Relaxed crystal structures

Y4CoN5 (Immm), relaxed in r2SCAN:
{"group": "Immm", "cell": {"a": 3.516, "b": 3.425, "c": 22.232}, "sites": [["Y", "4i", 0, 0, 0.4147], ["Y", "4i", 0, 0, 0.1953], ["Co", "2a", 0, 0, 0], ["N", "4i", 0, 0, 0.0915], ["N", "4i", 0, 0, 0.3054], ["N", "2b", 0.5, 0, 0]]}
